Relaxed surfaces of CdInBr3 (Pnma)

Miller indices refer to the conventional cell with roughly a = 9.6 Å, b = 4.1 Å, c = 15.5 Å. A slab's termination, or an adsorbate's site, needn't be the most stable one. Unless it was free, the lattice is the bulk crystal's, which may come from another functional.

A (010) slab (24 Br, 8 Cd and 8 In atoms), relaxed in r2SCAN+rVV10 with the first 20 atoms held:
40
Lattice="9.42 0 0 0 15.3016 0 0 0 20.5097" pbc="T T F"
Br 6.254 0.105 9.233
Cd 1.573 0.854 9.233
Br 2.725 3.287 9.233
Br 7.435 4.364 9.233
Cd 6.283 6.797 9.233
Br 1.544 7.546 9.233
Br 4.933 9.271 9.233
In 8.993 10.35 9.233
In 4.283 12.602 9.233
Br 0.223 13.681 9.233
Br 9.197 1.62 11.276
In 5.137 2.699 11.276
In 0.427 4.952 11.276
Br 4.487 6.03 11.276
Br 7.876 7.756 11.276
Cd 3.137 8.504 11.276
Br 1.985 10.938 11.276
Br 6.695 12.015 11.276
Cd 7.847 14.448 11.276
Br 3.166 15.197 11.276
Br 2.002 10.578 6.772
Br 6.712 12.374 6.772
Br 9.145 1.445 7.011
Br 4.435 6.206 7.011
In 4.807 2.268 7.238
In 0.097 5.383 7.238
Br 7.882 7.788 7.28
Cd 3.22 8.445 7.306
Cd 7.929 14.508 7.306
Br 3.172 15.164 7.28
Br 6.248 0.137 13.23
Cd 1.49 0.794 13.204
Cd 6.2 6.857 13.204
Br 1.538 7.513 13.23
In 9.323 9.919 13.272
In 4.613 13.034 13.272
Br 4.985 9.096 13.499
Br 0.275 13.856 13.499
Br 2.708 2.928 13.738
Br 7.418 4.723 13.738

A (010) slab with H added as an adsorbate (24 Br, 8 Cd, 1 H and 8 In atoms, net moment 1 μB), relaxed in r2SCAN+rVV10 with the first 20 atoms held:
41
Lattice="9.42 0 0 0 15.3016 0 0 0 20.5097" pbc="T T F"
Br 2.002 10.578 5.522
Br 6.712 12.374 5.522
Br 9.145 1.445 5.761
Br 4.435 6.206 5.761
In 4.807 2.268 5.988
In 0.097 5.383 5.988
Br 7.882 7.788 6.03
Br 3.172 15.164 6.03
Cd 3.22 8.445 6.056
Cd 7.929 14.508 6.056
Br 6.254 0.105 7.983
Cd 1.573 0.854 7.983
Br 2.725 3.287 7.983
Br 7.435 4.364 7.983
Cd 6.283 6.797 7.983
Br 1.544 7.546 7.983
Br 4.933 9.271 7.983
In 8.993 10.35 7.983
In 4.283 12.602 7.983
Br 0.223 13.681 7.983
H 5.642 2.859 9.692
Br 9.162 1.674 9.936
Br 4.437 5.949 9.921
Br 7.954 7.862 9.977
Cd 3.181 8.413 10.137
Cd 7.891 14.498 10.089
Br 3.167 15.113 10.115
Br 2.135 10.929 10.209
Br 6.571 12.105 10.18
In 0.35 5.056 10.334
In 4.701 1.895 10.715
Cd 6.215 6.794 11.762
In 4.303 12.637 12.026
Br 1.526 7.561 12.101
In 9.27 10.012 12.054
Br 0.18 13.722 12.063
Br 6.226 0.282 12.152
Br 5.029 9.043 12.257
Br 3.036 2.904 12.377
Cd 0.65 1.122 12.565
Br 7.487 4.775 12.568

A (010) slab with H added as an adsorbate (24 Br, 8 Cd, 1 H and 8 In atoms, net moment 1 μB), relaxed in r2SCAN+rVV10 with the first 20 atoms held:
41
Lattice="9.42 0 0 0 15.3016 0 0 0 20.5097" pbc="T T F"
Br 2.002 10.578 5.522
Br 6.712 12.374 5.522
Br 9.145 1.445 5.761
Br 4.435 6.206 5.761
In 4.807 2.268 5.988
In 0.097 5.383 5.988
Br 7.882 7.788 6.03
Br 3.172 15.164 6.03
Cd 3.22 8.445 6.056
Cd 7.929 14.508 6.056
Br 6.254 0.105 7.983
Cd 1.573 0.854 7.983
Br 2.725 3.287 7.983
Br 7.435 4.364 7.983
Cd 6.283 6.797 7.983
Br 1.544 7.546 7.983
Br 4.933 9.271 7.983
In 8.993 10.35 7.983
In 4.283 12.602 7.983
Br 0.223 13.681 7.983
Br 9.186 1.787 9.933
Br 4.411 5.943 9.89
Br 7.927 7.866 9.994
Cd 3.173 8.464 10.137
Cd 7.838 14.348 10.162
Br 3.176 15.063 10.231
In 5.175 2.673 10.3
In 0.528 4.957 10.328
Br 2.062 10.944 10.265
Br 6.321 11.928 10.308
Cd 6.218 6.747 11.763
Cd 1.478 1.09 11.862
Br 1.521 7.536 12.099
In 9.218 9.874 12.085
In 4.191 12.616 12.134
Br 2.811 3.251 12.299
Br 4.972 8.923 12.326
Br 7.385 4.617 12.428
Br 6.189 0.267 12.891
H 7.642 0.022 13.143
Br 0.269 14.859 13.494

A (010) slab (24 Br, 8 Cd and 8 In atoms), relaxed in r2SCAN+rVV10 with the first 20 atoms held:
40
Lattice="9.42 0 0 0 15.3016 0 0 0 20.5097" pbc="T T F"
Br 2.002 10.578 5.522
Br 6.712 12.374 5.522
Br 9.145 1.445 5.761
Br 4.435 6.206 5.761
In 4.807 2.268 5.988
In 0.097 5.383 5.988
Br 7.882 7.788 6.03
Br 3.172 15.164 6.03
Cd 3.22 8.445 6.056
Cd 7.929 14.508 6.056
Br 6.254 0.105 7.983
Cd 1.573 0.854 7.983
Br 2.725 3.287 7.983
Br 7.435 4.364 7.983
Cd 6.283 6.797 7.983
Br 1.544 7.546 7.983
Br 4.933 9.271 7.983
In 8.993 10.35 7.983
In 4.283 12.602 7.983
Br 0.223 13.681 7.983
Br 9.122 1.682 9.912
Br 4.414 5.963 9.911
Br 7.964 7.856 9.988
Br 3.249 15.093 9.989
Cd 3.161 8.466 10.134
Cd 7.876 14.481 10.134
Br 1.992 10.893 10.202
Br 6.713 12.051 10.195
In 5.168 2.575 10.408
In 0.464 5.067 10.427
Cd 1.487 0.821 11.766
Cd 6.2 6.824 11.761
Br 6.261 0.145 12.118
Br 1.552 7.498 12.124
In 9.287 9.931 12.099
In 4.583 13.004 12.087
Br 5.005 9.05 12.23
Br 0.294 13.897 12.238
Br 2.669 2.921 12.508
Br 7.393 4.733 12.515

A (010) slab (24 Br, 8 Cd and 8 In atoms), relaxed in HSE06+D4 with the first 20 atoms held:
40
Lattice="9.42 0 0 0 15.3016 0 0 0 20.5097" pbc="T T F"
Br 2.002 10.578 5.522
Br 6.712 12.374 5.522
Br 9.145 1.445 5.761
Br 4.435 6.206 5.761
In 4.807 2.268 5.988
In 0.097 5.383 5.988
Br 7.882 7.788 6.03
Br 3.172 15.164 6.03
Cd 3.22 8.445 6.056
Cd 7.929 14.508 6.056
Br 6.254 0.105 7.983
Cd 1.573 0.854 7.983
Br 2.725 3.287 7.983
Br 7.435 4.364 7.983
Cd 6.283 6.797 7.983
Br 1.544 7.546 7.983
Br 4.933 9.271 7.983
In 8.993 10.35 7.983
In 4.283 12.602 7.983
Br 0.223 13.681 7.983
Br 9.078 1.638 9.903
Br 4.368 6.013 9.903
Br 7.918 7.7 10.042
Br 3.208 15.253 10.042
Cd 3.146 8.501 10.18
Cd 7.856 14.451 10.18
Br 2.135 10.956 10.352
Br 6.845 11.996 10.352
In 5.362 2.655 10.468
In 0.652 4.996 10.468
Cd 1.435 0.9 11.821
Cd 6.145 6.751 11.821
Br 6.315 0.116 12.18
Br 1.605 7.535 12.18
Br 5.061 9.027 12.323
In 9.17 10.077 12.287
In 4.46 12.875 12.287
Br 0.351 13.925 12.323
Br 2.508 2.991 12.702
Br 7.218 4.659 12.702
